Relaxed structures: Fm-3m Ag(111) on Pnma MoGe2(100)

12 cells of Ag(111) on 3 of MoGe2(100), with [01-1] along [001]; the film is strained by +3.5% and −1.2% in the plane and −0.7% along its normal. The learned potential PET-MAD placed the film on the substrate, for up to three pairs of terminations. DFT then relaxed up to 6 Å on each side of the interface, with the rest of the substrate held and the rest of the film rigid, and the same atoms of each slab alone.

The interface (Ag60Ge48Mo24), relaxed in r2SCAN+rVV10:
132
Lattice="0 8.5604 0 -10.3538 0 0 0 0 35.84" pbc="T T F"
Ge -9.487 7.589 6.551
Ge -6.036 7.589 6.551
Ge -2.584 7.589 6.551
Ge -9.495 3.915 6.832
Ge -6.044 3.915 6.832
Ge -2.593 3.915 6.832
Mo -7.768 5.75 7.593
Mo -4.317 5.75 7.593
Mo -0.866 5.75 7.593
Mo -9.491 1.462 7.678
Mo -6.039 1.462 7.678
Mo -2.588 1.462 7.678
Ge -7.763 8.208 8.301
Ge -4.311 8.208 8.301
Ge -0.86 8.208 8.301
Ge -7.765 3.132 8.728
Ge -4.314 3.132 8.728
Ge -0.863 3.132 8.728
Ge -9.492 5.39 9.511
Ge -6.04 5.39 9.511
Ge -2.589 5.39 9.511
Ge -9.489 0.339 10.006
Ge -6.038 0.339 10.006
Ge -2.587 0.339 10.006
Mo -7.765 7.077 10.731
Mo -4.314 7.077 10.731
Mo -0.862 7.077 10.731
Mo -9.492 2.801 10.757
Mo -6.04 2.801 10.757
Mo -2.589 2.801 10.757
Ge -7.766 4.621 11.449
Ge -4.314 4.621 11.449
Ge -0.863 4.621 11.449
Ge -7.765 1.124 11.893
Ge -4.314 1.124 11.893
Ge -0.863 1.124 11.893
Ge -9.491 7.437 12.695
Ge -6.04 7.437 12.695
Ge -2.588 7.437 12.695
Ge -9.493 3.939 13.168
Ge -6.036 3.946 13.172
Ge -2.589 3.941 13.176
Mo -9.492 1.465 13.875
Mo -6.037 1.477 13.877
Mo -2.589 1.468 13.889
Mo -7.764 5.755 13.882
Mo -4.312 5.758 13.895
Mo -0.865 5.751 13.892
Ge -7.762 8.206 14.581
Ge -4.313 8.21 14.599
Ge -0.866 8.199 14.609
Ge -7.769 3.168 15.046
Ge -4.308 3.178 15.067
Ge -0.864 3.159 15.054
Ge -9.477 5.407 15.897
Ge -6.04 5.418 15.916
Ge -2.599 5.439 15.947
Ge -9.474 0.306 16.302
Ge -2.593 0.306 16.338
Ge -6.05 0.356 16.292
Mo -9.481 2.812 16.987
Mo -2.584 2.84 17.022
Mo -6.053 2.886 17.009
Mo -7.752 7.103 16.993
Mo -4.368 7.131 17.039
Mo -0.82 7.078 17.03
Ge -0.806 4.587 17.791
Ge -7.835 4.63 17.852
Ge -4.316 4.664 17.861
Ge -0.842 1.036 17.995
Ge -7.733 1.116 18.001
Ge -4.36 1.171 17.979
Ag -9.071 6.401 19.616
Ag -6.416 7.69 19.637
Ag -6.311 4.881 19.928
Ag -3.834 6.348 19.886
Ag -1.242 7.784 19.91
Ag -6.33 2.052 20.018
Ag -3.779 3.377 20.037
Ag -9.046 3.513 19.976
Ag -9.088 0.638 20.09
Ag -1.263 2.226 20.146
Ag -1.317 5.044 20.174
Ag -3.758 0.5 20.253
Ag -7.381 6.344 22.178
Ag -7.315 0.623 22.302
Ag -7.325 3.499 22.31
Ag -9.884 4.938 22.325
Ag -4.757 4.909 22.311
Ag -9.932 7.742 22.315
Ag -4.846 7.717 22.35
Ag -2.087 0.675 22.399
Ag -9.884 2.082 22.375
Ag -4.741 2.058 22.39
Ag -2.164 3.554 22.416
Ag -2.226 6.431 22.358
Ag -5.658 0.65 24.666
Ag -0.481 0.65 24.666
Ag -8.246 2.077 24.666
Ag -3.069 2.077 24.666
Ag -5.658 3.504 24.666
Ag -0.481 3.504 24.666
Ag -8.246 4.93 24.666
Ag -3.069 4.93 24.666
Ag -5.658 6.357 24.666
Ag -0.481 6.357 24.666
Ag -8.246 7.784 24.666
Ag -3.069 7.784 24.666
Ag -9.161 0.65 26.98
Ag -3.984 0.65 26.98
Ag -6.573 2.077 26.98
Ag -1.396 2.077 26.98
Ag -9.161 3.503 26.98
Ag -3.984 3.503 26.98
Ag -6.573 4.93 26.98
Ag -1.396 4.93 26.98
Ag -9.161 6.357 26.98
Ag -3.984 6.357 26.98
Ag -6.573 7.784 26.98
Ag -1.396 7.784 26.98
Ag -7.489 0.651 29.313
Ag -2.312 0.651 29.313
Ag -10.078 2.078 29.313
Ag -4.901 2.078 29.313
Ag -7.489 3.504 29.313
Ag -2.312 3.504 29.313
Ag -10.078 4.931 29.313
Ag -4.901 4.931 29.313
Ag -7.489 6.358 29.313
Ag -2.312 6.358 29.313
Ag -10.078 7.785 29.313
Ag -4.901 7.785 29.313

The strained slab of Fm-3m Ag(111) alone (Ag60), relaxed in r2SCAN+rVV10:
60
Lattice="0 8.5604 0 -10.3538 0 0 0 0 22.4" pbc="T T F"
Ag -9.004 0.644 6.547
Ag -3.827 0.644 6.547
Ag -6.416 2.071 6.547
Ag -1.239 2.071 6.547
Ag -9.006 3.498 6.547
Ag -3.829 3.497 6.546
Ag -6.416 4.925 6.547
Ag -1.24 4.924 6.545
Ag -9.005 6.351 6.547
Ag -3.827 6.351 6.547
Ag -6.416 7.778 6.547
Ag -1.238 7.778 6.547
Ag -7.324 0.644 8.87
Ag -2.148 0.643 8.87
Ag -9.914 2.07 8.87
Ag -4.736 2.07 8.87
Ag -7.326 3.497 8.87
Ag -2.149 3.497 8.869
Ag -9.915 4.924 8.869
Ag -4.737 4.924 8.87
Ag -7.325 6.351 8.87
Ag -2.147 6.351 8.87
Ag -9.912 7.778 8.87
Ag -4.736 7.777 8.87
Ag -5.661 0.644 11.206
Ag -0.484 0.644 11.206
Ag -8.249 2.071 11.206
Ag -3.072 2.071 11.206
Ag -5.661 3.498 11.206
Ag -0.484 3.498 11.206
Ag -8.249 4.924 11.206
Ag -3.072 4.924 11.206
Ag -5.661 6.351 11.206
Ag -0.484 6.351 11.206
Ag -8.249 7.778 11.206
Ag -3.072 7.778 11.206
Ag -9.164 0.644 13.521
Ag -3.987 0.644 13.521
Ag -6.576 2.071 13.521
Ag -1.399 2.071 13.521
Ag -9.164 3.498 13.521
Ag -3.987 3.498 13.521
Ag -6.576 4.924 13.521
Ag -1.399 4.924 13.521
Ag -9.164 6.351 13.521
Ag -3.987 6.351 13.521
Ag -6.576 7.778 13.521
Ag -1.399 7.778 13.521
Ag -7.493 0.645 15.854
Ag -2.316 0.645 15.854
Ag -10.081 2.072 15.854
Ag -4.904 2.072 15.854
Ag -7.493 3.498 15.854
Ag -2.316 3.498 15.854
Ag -10.081 4.925 15.854
Ag -4.904 4.925 15.854
Ag -7.493 6.352 15.854
Ag -2.316 6.352 15.854
Ag -10.081 7.779 15.854
Ag -4.904 7.779 15.854
